Relaxed structures from a DFT study of the etch step *Ti + *OH + HF(g) + HF(g) → *Ti-F + HF(g) + H2O(g) (HF turning OH into H2O, with a second HF as the proton's relay) on hydroxylated anatase TiO2(001), with 4.7 terminal OH per nm²

They can include metastable forms and reference structures, such as a clean host or a free molecule. Learned potentials proposed many of the starting structures, and made any amorphous part.

A slab (F2H14O78Ti36), relaxed in r2SCAN+rVV10 with the first 63 atoms held:
130
Lattice="11.3252 0 0 0 11.3252 0 0 0 25" pbc="T T F"
H 8.209 0.358 6
H 1.219 0.565 6.51
H 5.074 3.08 6.616
O 7.602 0.597 6.709
H 11.316 2.146 6.725
O 0.296 0.587 6.818
O 3.492 0.589 6.821
H 3.692 1.567 6.768
H 7.426 2.144 6.76
O 11.254 3.138 6.788
O 4.137 3.077 6.883
O 7.269 3.125 6.881
O 0.017 5.879 7.621
O 3.733 5.895 7.627
O 7.56 5.909 7.598
O 11.28 9.149 7.622
O 3.805 9.166 7.598
O 7.571 9.197 7.658
Ti 11.31 4.165 8.206
Ti 3.755 10.856 8.22
Ti 7.536 10.867 8.233
Ti 3.772 4.221 8.28
Ti 7.527 4.213 8.252
Ti 11.322 10.812 8.269
Ti -0.001 7.499 8.414
Ti 3.772 7.538 8.405
Ti 7.549 7.511 8.417
O 5.666 11.151 8.643
O 1.909 3.917 8.657
O 9.411 4.004 8.693
O 9.453 11.131 8.65
O 5.644 4.198 8.778
O 5.663 7.532 8.775
O 9.434 7.519 8.785
O 1.884 7.566 8.78
O 1.871 10.9 8.752
O 3.765 3.738 10.233
O 7.541 3.722 10.218
O 11.323 3.737 10.187
O 7.551 11.246 10.197
O 11.315 11.25 10.237
O 3.781 11.277 10.204
O 3.774 7.502 10.328
O 7.546 7.479 10.333
O 11.324 7.494 10.337
Ti 1.874 3.714 10.639
Ti 9.431 3.734 10.633
Ti 5.655 11.305 10.639
Ti 9.438 11.298 10.65
Ti 5.659 3.75 10.664
Ti 1.887 7.501 10.727
Ti 5.658 7.518 10.728
Ti 9.437 7.509 10.728
Ti 1.89 11.271 10.658
O 1.876 1.839 11.058
O 5.665 1.846 11.059
O 9.434 1.844 11.06
O 1.883 5.615 11.093
O 5.657 5.631 11.125
O 9.435 5.617 11.103
O 1.894 9.389 11.119
O 5.66 9.404 11.093
O 9.427 9.398 11.096
O 5.649 11.29 12.614
O 9.431 11.294 12.635
O 1.863 3.718 12.67
O 5.664 3.723 12.694
O 9.441 3.724 12.679
O 1.899 7.506 12.689
O 5.647 7.522 12.691
O 9.429 7.513 12.684
O 1.883 11.291 12.65
Ti 1.889 9.407 13.038
Ti 5.654 9.413 13.03
Ti 9.422 9.413 13.026
Ti 5.651 1.841 13.086
Ti 1.886 1.852 13.101
Ti 9.424 1.863 13.092
Ti 1.895 5.596 13.112
Ti 5.661 5.6 13.129
Ti 9.428 5.601 13.117
O 3.769 9.426 13.44
O 7.54 9.402 13.425
O 11.32 9.396 13.422
O 3.761 1.84 13.533
O 7.55 1.813 13.508
O 11.31 1.805 13.542
O 0.002 5.621 13.541
O 3.773 5.597 13.549
O 7.548 5.61 13.557
O 5.669 1.505 15.001
O 9.451 5.884 15.049
O 1.875 9.445 14.992
O 5.655 9.44 14.986
O 9.434 9.43 14.974
O 1.871 1.681 15.072
O 9.412 1.7 15.086
O 1.886 5.877 15.053
O 5.653 5.88 15.073
Ti 7.541 9.398 15.349
Ti 11.316 9.419 15.327
Ti 3.77 9.437 15.359
Ti 0 1.436 15.502
Ti 3.779 1.429 15.52
Ti 7.544 1.391 15.482
Ti -0.001 6.091 15.494
Ti 3.778 6.091 15.53
Ti 7.555 6.071 15.543
O 0.003 7.775 16.101
O 3.753 7.771 16.121
O 7.553 7.785 16.145
O 7.573 11.056 16.129
O 11.29 11.098 16.099
O 3.747 11.06 16.157
O 3.953 2.5 16.903
O 7.292 2.485 16.947
O 11.302 2.521 17.006
H 3.859 3.496 17.007
H 7.564 4.048 17.026
H 0.011 4.075 17.038
O 3.746 5.036 17.001
O 7.606 5.04 16.954
O 0.023 5.078 17.007
H 6.403 2.434 17.332
H 10.888 2.192 17.811
H 3.479 5.399 17.884
H 0.276 5.628 18.288
F 0.52 6.002 19.184
H 1.98 6.029 19.284
F 2.949 6.01 19.268

A slab (FH11O77Ti36), relaxed in r2SCAN+rVV10 with the first 63 atoms held:
125
Lattice="11.3252 0 0 0 11.3252 0 0 0 25" pbc="T T F"
H 8.209 0.358 6
H 1.219 0.565 6.51
H 5.074 3.08 6.616
O 7.602 0.597 6.709
H 11.316 2.146 6.725
O 0.296 0.587 6.818
O 3.492 0.589 6.821
H 3.692 1.567 6.768
H 7.426 2.144 6.76
O 11.254 3.138 6.788
O 4.137 3.077 6.883
O 7.269 3.125 6.881
O 0.017 5.879 7.621
O 3.733 5.895 7.627
O 7.56 5.909 7.598
O 11.28 9.149 7.622
O 3.805 9.166 7.598
O 7.571 9.197 7.658
Ti 11.31 4.165 8.206
Ti 3.755 10.856 8.22
Ti 7.536 10.867 8.233
Ti 3.772 4.221 8.28
Ti 7.527 4.213 8.252
Ti 11.322 10.812 8.269
Ti -0.001 7.499 8.414
Ti 3.772 7.538 8.405
Ti 7.549 7.511 8.417
O 5.666 11.151 8.643
O 1.909 3.917 8.657
O 9.411 4.004 8.693
O 9.453 11.131 8.65
O 5.644 4.198 8.778
O 5.663 7.532 8.775
O 9.434 7.519 8.785
O 1.884 7.566 8.78
O 1.871 10.9 8.752
O 3.765 3.738 10.233
O 7.541 3.722 10.218
O 11.323 3.737 10.187
O 7.551 11.246 10.197
O 11.315 11.25 10.237
O 3.781 11.277 10.204
O 3.774 7.502 10.328
O 7.546 7.479 10.333
O 11.324 7.494 10.337
Ti 1.874 3.714 10.639
Ti 9.431 3.734 10.633
Ti 5.655 11.305 10.639
Ti 9.438 11.298 10.65
Ti 5.659 3.75 10.664
Ti 1.887 7.501 10.727
Ti 5.658 7.518 10.728
Ti 9.437 7.509 10.728
Ti 1.89 11.271 10.658
O 1.876 1.839 11.058
O 5.665 1.846 11.059
O 9.434 1.844 11.06
O 1.883 5.615 11.093
O 5.657 5.631 11.125
O 9.435 5.617 11.103
O 1.894 9.389 11.119
O 5.66 9.404 11.093
O 9.427 9.398 11.096
O 5.654 11.3 12.627
O 9.431 11.287 12.615
O 1.892 3.727 12.671
O 5.642 3.732 12.691
O 9.434 3.727 12.686
O 1.88 7.502 12.689
O 5.667 7.524 12.693
O 9.432 7.512 12.686
O 1.885 11.291 12.654
Ti 1.881 9.411 13.037
Ti 5.661 9.42 13.027
Ti 9.434 9.41 13.027
Ti 5.655 1.846 13.113
Ti 9.43 1.843 13.087
Ti 1.886 1.856 13.102
Ti 1.874 5.599 13.114
Ti 5.664 5.598 13.11
Ti 9.44 5.592 13.117
O 3.773 9.435 13.421
O 7.548 9.448 13.424
O 11.32 9.413 13.426
O 11.323 1.83 13.51
O 7.542 1.851 13.527
O 7.54 5.642 13.539
O 3.779 5.669 13.548
O 3.76 1.832 13.554
O 0 5.622 13.554
O 9.441 1.46 14.99
O 5.663 1.59 15.047
O 1.886 9.361 14.983
O 5.659 9.398 14.977
O 9.433 9.395 14.98
O 1.853 1.669 15.079
O 1.901 5.801 15.077
O 5.663 5.757 15.106
O 9.421 5.842 15.065
Ti 3.772 9.409 15.331
Ti 7.549 9.413 15.341
Ti 11.32 9.374 15.346
Ti 3.77 1.422 15.539
Ti 7.551 1.388 15.502
Ti 11.321 1.369 15.475
Ti 11.322 6.042 15.55
Ti 3.77 6.052 15.502
Ti 7.54 6.063 15.511
O 3.793 7.721 16.079
O 7.546 7.734 16.099
O 11.317 7.745 16.141
O 0.022 11.024 16.119
O 3.748 11.033 16.117
O 7.537 11.019 16.154
O 7.714 2.461 16.892
O 11.022 2.474 16.92
O 3.798 2.424 16.979
H 7.605 3.449 16.995
H 11.297 4.043 17.043
F 3.764 5.02 16.976
O 7.616 5.021 17.037
O 11.295 5.038 16.993
H 3.81 3.383 17.158
H 10.116 2.41 17.263
H 8.275 5.266 17.698

A slab (FH11O77Ti36), relaxed in r2SCAN+rVV10 with the first 63 atoms held:
125
Lattice="11.3252 0 0 0 11.3252 0 0 0 25" pbc="T T F"
H 8.209 0.358 6
H 1.219 0.565 6.51
H 5.074 3.08 6.616
O 7.602 0.597 6.709
H 11.316 2.146 6.725
O 0.296 0.587 6.818
O 3.492 0.589 6.821
H 3.692 1.567 6.768
H 7.426 2.144 6.76
O 11.254 3.138 6.788
O 4.137 3.077 6.883
O 7.269 3.125 6.881
O 0.017 5.879 7.621
O 3.733 5.895 7.627
O 7.56 5.909 7.598
O 11.28 9.149 7.622
O 3.805 9.166 7.598
O 7.571 9.197 7.658
Ti 11.31 4.165 8.206
Ti 3.755 10.856 8.22
Ti 7.536 10.867 8.233
Ti 3.772 4.221 8.28
Ti 7.527 4.213 8.252
Ti 11.322 10.812 8.269
Ti -0.001 7.499 8.414
Ti 3.772 7.538 8.405
Ti 7.549 7.511 8.417
O 5.666 11.151 8.643
O 1.909 3.917 8.657
O 9.411 4.004 8.693
O 9.453 11.131 8.65
O 5.644 4.198 8.778
O 5.663 7.532 8.775
O 9.434 7.519 8.785
O 1.884 7.566 8.78
O 1.871 10.9 8.752
O 3.765 3.738 10.233
O 7.541 3.722 10.218
O 11.323 3.737 10.187
O 7.551 11.246 10.197
O 11.315 11.25 10.237
O 3.781 11.277 10.204
O 3.774 7.502 10.328
O 7.546 7.479 10.333
O 11.324 7.494 10.337
Ti 1.874 3.714 10.639
Ti 9.431 3.734 10.633
Ti 5.655 11.305 10.639
Ti 9.438 11.298 10.65
Ti 5.659 3.75 10.664
Ti 1.887 7.501 10.727
Ti 5.658 7.518 10.728
Ti 9.437 7.509 10.728
Ti 1.89 11.271 10.658
O 1.876 1.839 11.058
O 5.665 1.846 11.059
O 9.434 1.844 11.06
O 1.883 5.615 11.093
O 5.657 5.631 11.125
O 9.435 5.617 11.103
O 1.894 9.389 11.119
O 5.66 9.404 11.093
O 9.427 9.398 11.096
O 1.885 11.29 12.647
O 5.656 11.287 12.607
O 9.434 11.299 12.639
O 1.882 3.722 12.671
O 5.647 3.731 12.694
O 9.439 3.732 12.683
O 1.88 7.499 12.696
O 5.663 7.517 12.697
O 9.428 7.519 12.67
Ti 1.878 9.404 13.039
Ti 5.663 9.412 13.029
Ti 9.432 9.422 13.029
Ti 1.881 1.838 13.112
Ti 5.653 1.831 13.084
Ti 9.44 1.869 13.106
Ti 1.871 5.581 13.106
Ti 5.669 5.592 13.125
Ti 9.43 5.614 13.102
O 3.772 9.435 13.424
O 7.546 9.424 13.428
O 11.319 9.427 13.426
O 3.773 1.848 13.525
O 7.55 1.833 13.511
O 0.003 5.631 13.527
O 11.318 1.834 13.556
O 7.538 5.616 13.555
O 3.764 5.664 13.563
O 5.667 1.423 14.977
O 9.446 5.999 15.004
O 1.884 9.394 14.983
O 5.657 9.405 14.98
O 9.433 9.36 14.979
O 1.905 1.592 15.051
O 9.407 1.678 15.084
O 1.867 5.724 15.114
O 5.653 5.751 15.119
Ti 3.771 9.398 15.334
Ti 11.317 9.409 15.348
Ti 7.547 9.383 15.351
Ti 0.005 1.421 15.545
Ti 3.784 1.375 15.5
Ti 7.546 1.375 15.471
Ti 3.772 6.028 15.505
Ti 7.563 6.056 15.537
Ti 11.32 6.075 15.502
O 0.039 7.748 16.12
O 3.763 7.701 16.065
O 7.51 7.751 16.147
O 3.756 11.011 16.144
O 7.581 11.031 16.125
O 11.302 11.034 16.134
O 4.011 2.432 16.91
O 7.2 2.518 16.874
O 7.83 5.009 16.945
O 10.976 4.99 16.945
O 0.06 2.448 16.958
H 11.316 3.438 17.046
H 7.634 4.03 16.996
F 3.734 5 16.989
H 3.816 3.375 17.08
H 6.275 2.502 17.176
H 10.05 5.012 17.244

A slab (FH11O77Ti36), relaxed in r2SCAN+rVV10 with the first 63 atoms held:
125
Lattice="11.3252 0 0 0 11.3252 0 0 0 25" pbc="T T F"
H 8.209 0.358 6
H 1.219 0.565 6.51
H 5.074 3.08 6.616
O 7.602 0.597 6.709
H 11.316 2.146 6.725
O 0.296 0.587 6.818
O 3.492 0.589 6.821
H 3.692 1.567 6.768
H 7.426 2.144 6.76
O 11.254 3.138 6.788
O 4.137 3.077 6.883
O 7.269 3.125 6.881
O 0.017 5.879 7.621
O 3.733 5.895 7.627
O 7.56 5.909 7.598
O 11.28 9.149 7.622
O 3.805 9.166 7.598
O 7.571 9.197 7.658
Ti 11.31 4.165 8.206
Ti 3.755 10.856 8.22
Ti 7.536 10.867 8.233
Ti 3.772 4.221 8.28
Ti 7.527 4.213 8.252
Ti 11.322 10.812 8.269
Ti -0.001 7.499 8.414
Ti 3.772 7.538 8.405
Ti 7.549 7.511 8.417
O 5.666 11.151 8.643
O 1.909 3.917 8.657
O 9.411 4.004 8.693
O 9.453 11.131 8.65
O 5.644 4.198 8.778
O 5.663 7.532 8.775
O 9.434 7.519 8.785
O 1.884 7.566 8.78
O 1.871 10.9 8.752
O 3.765 3.738 10.233
O 7.541 3.722 10.218
O 11.323 3.737 10.187
O 7.551 11.246 10.197
O 11.315 11.25 10.237
O 3.781 11.277 10.204
O 3.774 7.502 10.328
O 7.546 7.479 10.333
O 11.324 7.494 10.337
Ti 1.874 3.714 10.639
Ti 9.431 3.734 10.633
Ti 5.655 11.305 10.639
Ti 9.438 11.298 10.65
Ti 5.659 3.75 10.664
Ti 1.887 7.501 10.727
Ti 5.658 7.518 10.728
Ti 9.437 7.509 10.728
Ti 1.89 11.271 10.658
O 1.876 1.839 11.058
O 5.665 1.846 11.059
O 9.434 1.844 11.06
O 1.883 5.615 11.093
O 5.657 5.631 11.125
O 9.435 5.617 11.103
O 1.894 9.389 11.119
O 5.66 9.404 11.093
O 9.427 9.398 11.096
O 5.653 11.292 12.617
O 9.441 11.295 12.637
O 1.88 3.717 12.672
O 5.654 3.724 12.695
O 9.437 3.724 12.681
O 1.882 7.504 12.689
O 5.665 7.522 12.692
O 9.429 7.512 12.68
O 1.876 11.29 12.651
Ti 1.879 9.406 13.037
Ti 5.662 9.413 13.027
Ti 9.43 9.415 13.027
Ti 1.88 1.849 13.107
Ti 5.653 1.839 13.093
Ti 9.432 1.866 13.096
Ti 1.874 5.594 13.108
Ti 5.674 5.598 13.12
Ti 9.434 5.606 13.121
O 3.769 9.417 13.424
O 7.546 9.405 13.422
O 11.319 9.379 13.427
O 3.763 1.827 13.54
O 7.552 1.81 13.515
O 0.002 5.604 13.545
O 3.775 5.644 13.534
O 11.314 1.812 13.551
O 7.543 5.609 13.554
O 5.668 1.535 15.016
O 9.439 5.925 15.036
O 1.88 9.445 14.988
O 9.433 9.423 14.979
O 5.656 9.451 14.977
O 1.877 1.669 15.076
O 9.418 1.702 15.092
O 1.902 5.848 15.056
O 5.644 5.836 15.08
Ti 3.771 9.43 15.334
Ti 7.544 9.399 15.345
Ti 11.317 9.393 15.342
Ti -0.001 1.421 15.528
Ti 3.776 1.42 15.524
Ti 7.55 1.395 15.489
Ti 3.772 6.083 15.477
Ti 7.556 6.07 15.542
Ti 11.322 6.064 15.529
O 0.016 7.785 16.134
O 3.773 7.756 16.077
O 7.525 7.785 16.139
O 3.756 11.056 16.142
O 7.566 11.058 16.127
O 11.296 11.086 16.111
F 3.744 5.024 16.935
O 11.313 5.018 16.924
O 3.929 2.441 16.969
O 7.313 2.481 16.963
H 7.59 4.049 17.032
O 7.614 5.041 16.954
O 0.001 2.451 17.058
H 3.817 3.405 17.088
H 11.317 4.033 17.067
H 6.426 2.427 17.352
H 11.138 2.057 17.916

A slab (FH11O77Ti36), relaxed in r2SCAN+rVV10 with the first 63 atoms held:
125
Lattice="11.3252 0 0 0 11.3252 0 0 0 25" pbc="T T F"
H 8.209 0.358 6
H 1.219 0.565 6.51
H 5.074 3.08 6.616
O 7.602 0.597 6.709
H 11.316 2.146 6.725
O 0.296 0.587 6.818
O 3.492 0.589 6.821
H 3.692 1.567 6.768
H 7.426 2.144 6.76
O 11.254 3.138 6.788
O 4.137 3.077 6.883
O 7.269 3.125 6.881
O 0.017 5.879 7.621
O 3.733 5.895 7.627
O 7.56 5.909 7.598
O 11.28 9.149 7.622
O 3.805 9.166 7.598
O 7.571 9.197 7.658
Ti 11.31 4.165 8.206
Ti 3.755 10.856 8.22
Ti 7.536 10.867 8.233
Ti 3.772 4.221 8.28
Ti 7.527 4.213 8.252
Ti 11.322 10.812 8.269
Ti -0.001 7.499 8.414
Ti 3.772 7.538 8.405
Ti 7.549 7.511 8.417
O 5.666 11.151 8.643
O 1.909 3.917 8.657
O 9.411 4.004 8.693
O 9.453 11.131 8.65
O 5.644 4.198 8.778
O 5.663 7.532 8.775
O 9.434 7.519 8.785
O 1.884 7.566 8.78
O 1.871 10.9 8.752
O 3.765 3.738 10.233
O 7.541 3.722 10.218
O 11.323 3.737 10.187
O 7.551 11.246 10.197
O 11.315 11.25 10.237
O 3.781 11.277 10.204
O 3.774 7.502 10.328
O 7.546 7.479 10.333
O 11.324 7.494 10.337
Ti 1.874 3.714 10.639
Ti 9.431 3.734 10.633
Ti 5.655 11.305 10.639
Ti 9.438 11.298 10.65
Ti 5.659 3.75 10.664
Ti 1.887 7.501 10.727
Ti 5.658 7.518 10.728
Ti 9.437 7.509 10.728
Ti 1.89 11.271 10.658
O 1.876 1.839 11.058
O 5.665 1.846 11.059
O 9.434 1.844 11.06
O 1.883 5.615 11.093
O 5.657 5.631 11.125
O 9.435 5.617 11.103
O 1.894 9.389 11.119
O 5.66 9.404 11.093
O 9.427 9.398 11.096
O 5.652 11.293 12.618
O 9.438 11.294 12.636
O 1.879 3.717 12.671
O 5.653 3.723 12.695
O 9.438 3.723 12.681
O 1.882 7.504 12.688
O 5.663 7.522 12.69
O 9.429 7.512 12.68
O 1.878 11.291 12.651
Ti 1.878 9.408 13.036
Ti 5.66 9.414 13.026
Ti 9.43 9.415 13.026
Ti 1.878 1.85 13.104
Ti 5.649 1.839 13.094
Ti 9.43 1.865 13.096
Ti 1.875 5.596 13.108
Ti 5.674 5.598 13.12
Ti 9.437 5.606 13.121
O 3.768 9.416 13.423
O 7.545 9.402 13.421
O 11.318 9.379 13.425
O 3.762 1.824 13.542
O 7.552 1.808 13.512
O 11.315 1.806 13.545
O 0.002 5.603 13.546
O 3.774 5.642 13.535
O 7.543 5.608 13.554
O 5.669 1.552 15.022
O 9.439 5.924 15.038
O 1.879 9.446 14.987
O 9.432 9.422 14.977
O 5.655 9.455 14.976
O 1.873 1.691 15.083
O 9.418 1.7 15.089
O 5.644 5.844 15.078
O 1.903 5.861 15.054
Ti 3.77 9.435 15.333
Ti 7.543 9.398 15.343
Ti 11.315 9.395 15.342
Ti 0.005 1.424 15.522
Ti 3.777 1.429 15.528
Ti 7.552 1.395 15.485
Ti 3.772 6.089 15.477
Ti 7.556 6.071 15.54
Ti 11.323 6.07 15.53
O 0.013 7.788 16.137
O 3.775 7.762 16.078
O 7.524 7.786 16.138
O 3.753 11.063 16.138
O 7.566 11.059 16.124
O 11.291 11.085 16.106
O 0.003 5.026 16.927
F 3.743 5.029 16.933
O 3.923 2.445 16.975
O 7.349 2.476 16.972
H 0.015 4.037 17.049
H 7.591 4.047 17.025
O 7.607 5.039 16.951
O 11.302 2.461 17.05
H 3.811 3.407 17.099
H 6.481 2.402 17.397
H 10.811 2.157 17.822

A slab (FH11O77Ti36), relaxed in r2SCAN+rVV10 with the first 63 atoms held:
125
Lattice="11.3252 0 0 0 11.3252 0 0 0 25" pbc="T T F"
H 8.209 0.358 6
H 1.219 0.565 6.51
H 5.074 3.08 6.616
O 7.602 0.597 6.709
H 11.316 2.146 6.725
O 0.296 0.587 6.818
O 3.492 0.589 6.821
H 3.692 1.567 6.768
H 7.426 2.144 6.76
O 11.254 3.138 6.788
O 4.137 3.077 6.883
O 7.269 3.125 6.881
O 0.017 5.879 7.621
O 3.733 5.895 7.627
O 7.56 5.909 7.598
O 11.28 9.149 7.622
O 3.805 9.166 7.598
O 7.571 9.197 7.658
Ti 11.31 4.165 8.206
Ti 3.755 10.856 8.22
Ti 7.536 10.867 8.233
Ti 3.772 4.221 8.28
Ti 7.527 4.213 8.252
Ti 11.322 10.812 8.269
Ti -0.001 7.499 8.414
Ti 3.772 7.538 8.405
Ti 7.549 7.511 8.417
O 9.453 11.131 8.65
O 5.666 11.151 8.643
O 1.91 3.917 8.657
O 9.411 4.004 8.693
O 5.644 4.198 8.778
O 5.663 7.532 8.775
O 9.434 7.519 8.785
O 1.884 7.566 8.78
O 1.871 10.9 8.752
O 3.765 3.738 10.233
O 7.541 3.722 10.218
O 11.323 3.737 10.187
O 7.551 11.246 10.197
O 11.315 11.25 10.237
O 3.781 11.277 10.204
O 3.774 7.502 10.328
O 7.546 7.479 10.333
O 11.324 7.494 10.337
Ti 1.874 3.714 10.639
Ti 9.431 3.734 10.633
Ti 5.655 11.305 10.639
Ti 9.438 11.298 10.65
Ti 5.659 3.75 10.664
Ti 1.887 7.501 10.727
Ti 5.658 7.518 10.728
Ti 9.437 7.51 10.728
Ti 1.89 11.271 10.658
O 1.876 1.839 11.058
O 5.665 1.846 11.06
O 9.434 1.844 11.06
O 1.883 5.615 11.093
O 5.657 5.632 11.125
O 9.435 5.617 11.103
O 1.894 9.389 11.119
O 5.66 9.404 11.093
O 9.427 9.398 11.096
O 1.878 11.288 12.649
O 5.66 11.293 12.618
O 9.438 11.296 12.638
O 1.879 3.716 12.673
O 5.656 3.723 12.695
O 9.436 3.724 12.679
O 1.884 7.502 12.689
O 5.666 7.522 12.692
O 9.431 7.514 12.68
Ti 1.881 9.403 13.036
Ti 5.664 9.415 13.026
Ti 9.433 9.416 13.027
Ti 1.88 1.844 13.106
Ti 5.655 1.839 13.095
Ti 9.433 1.87 13.093
Ti 1.872 5.592 13.11
Ti 5.675 5.599 13.12
Ti 9.433 5.609 13.121
O 3.773 9.417 13.423
O 7.549 9.403 13.423
O 11.321 9.381 13.425
O 3.765 1.823 13.535
O 7.556 1.808 13.523
O 11.31 1.806 13.543
O 0.002 5.603 13.546
O 3.775 5.643 13.536
O 7.544 5.609 13.553
O 5.665 1.548 15.021
O 9.437 5.934 15.034
O 1.885 9.432 14.985
O 9.437 9.43 14.979
O 5.659 9.461 14.977
O 1.875 1.653 15.067
O 9.425 1.74 15.106
O 1.902 5.846 15.06
O 5.645 5.836 15.079
Ti 3.775 9.428 15.332
Ti 7.548 9.408 15.344
Ti 11.322 9.394 15.341
Ti 3.773 1.415 15.516
Ti 7.551 1.413 15.498
Ti 11.313 1.423 15.52
Ti 3.773 6.081 15.475
Ti 7.556 6.077 15.543
Ti 11.319 6.067 15.531
O 0.016 7.786 16.138
O 3.78 7.754 16.076
O 7.524 7.793 16.137
O 3.751 11.055 16.14
O 7.573 11.072 16.12
O 11.322 11.083 16.104
F 3.751 5.015 16.931
O 11.289 5.022 16.926
O 3.886 2.434 16.971
O 7.292 2.495 16.968
H 7.583 4.062 17.044
O 7.615 5.053 16.957
O 0.045 2.455 17.051
H 3.809 3.404 17.073
H 11.285 4.034 17.054
H 6.41 2.431 17.363
H 0.591 2.164 17.789

A slab (FH11O77Ti36), relaxed in r2SCAN+rVV10 with the first 63 atoms held:
125
Lattice="11.3252 0 0 0 11.3252 0 0 0 25" pbc="T T F"
H 8.21 0.36 6
H 1.22 0.57 6.51
H 5.07 3.08 6.62
O 7.6 0.6 6.71
H 11.32 2.15 6.73
O 0.3 0.59 6.82
O 3.49 0.59 6.82
H 3.69 1.57 6.77
H 7.43 2.14 6.76
O 11.25 3.14 6.79
O 4.14 3.08 6.88
O 7.27 3.13 6.88
O 0.02 5.88 7.62
O 3.73 5.9 7.63
O 7.56 5.91 7.6
O 3.81 9.17 7.6
O 11.28 9.15 7.62
O 7.57 9.2 7.66
Ti 7.53 4.21 8.25
Ti 11.31 4.17 8.21
Ti 3.76 10.86 8.22
Ti 7.54 10.87 8.23
Ti 3.77 4.22 8.28
Ti 11.32 10.81 8.27
Ti 0 7.5 8.41
Ti 3.77 7.54 8.4
Ti 7.55 7.51 8.42
O 5.67 11.15 8.64
O 9.45 11.13 8.65
O 1.91 3.92 8.66
O 9.41 4 8.69
O 5.64 4.2 8.78
O 5.66 7.53 8.78
O 9.43 7.52 8.78
O 1.88 7.57 8.78
O 1.87 10.9 8.75
O 3.76 3.74 10.23
O 7.54 3.72 10.22
O 11.32 3.74 10.19
O 7.55 11.25 10.2
O 11.32 11.25 10.24
O 3.78 11.28 10.2
O 3.77 7.5 10.33
O 7.55 7.48 10.33
O 11.32 7.49 10.34
Ti 1.87 3.71 10.64
Ti 9.43 3.73 10.63
Ti 5.66 11.3 10.64
Ti 9.44 11.3 10.65
Ti 5.66 3.75 10.66
Ti 1.89 7.5 10.73
Ti 5.66 7.52 10.73
Ti 9.44 7.51 10.73
Ti 1.89 11.27 10.66
O 1.88 1.84 11.06
O 5.66 1.85 11.06
O 9.43 1.84 11.06
O 1.88 5.61 11.09
O 5.66 5.63 11.12
O 9.44 5.62 11.1
O 1.89 9.39 11.12
O 5.66 9.4 11.09
O 9.43 9.4 11.1
O 5.653 11.29 12.614
O 9.44 11.296 12.638
O 1.878 3.716 12.674
O 5.651 3.724 12.696
O 9.436 3.722 12.675
O 1.882 7.503 12.687
O 5.665 7.522 12.692
O 9.425 7.513 12.681
O 1.875 11.29 12.653
Ti 1.876 9.407 13.037
Ti 5.659 9.413 13.028
Ti 9.429 9.415 13.028
Ti 1.879 1.849 13.108
Ti 5.649 1.841 13.09
Ti 9.429 1.865 13.1
Ti 1.873 5.593 13.106
Ti 5.674 5.596 13.117
Ti 9.434 5.605 13.117
O 3.768 9.416 13.424
O 7.544 9.406 13.423
O 11.318 9.377 13.428
O 3.762 1.825 13.541
O 7.55 1.809 13.514
O 0.001 5.604 13.543
O 3.774 5.643 13.532
O 11.313 1.809 13.55
O 7.543 5.606 13.552
O 5.667 1.537 15.017
O 9.438 5.925 15.034
O 1.879 9.445 14.989
O 9.432 9.425 14.979
O 5.655 9.455 14.976
O 1.875 1.677 15.079
O 9.416 1.704 15.092
O 5.643 5.84 15.076
O 1.901 5.855 15.053
Ti 3.77 9.432 15.334
Ti 7.544 9.4 15.345
Ti 11.316 9.393 15.343
Ti 0.001 1.422 15.527
Ti 3.777 1.421 15.526
Ti 7.547 1.396 15.488
Ti 3.771 6.085 15.474
Ti 7.556 6.07 15.538
Ti 11.321 6.065 15.526
O 0.013 7.785 16.135
O 3.774 7.758 16.077
O 7.524 7.785 16.137
O 3.753 11.057 16.143
O 7.566 11.059 16.127
O 11.294 11.086 16.111
F 3.743 5.024 16.93
O 7.609 5.04 16.95
O 11.318 5.019 16.921
O 3.927 2.442 16.971
O 7.318 2.481 16.965
H 7.584 4.048 17.026
O 11.322 2.453 17.058
H 3.81 3.405 17.091
H 0 4.033 17.059
H 6.436 2.421 17.365
H 11.009 2.088 17.891
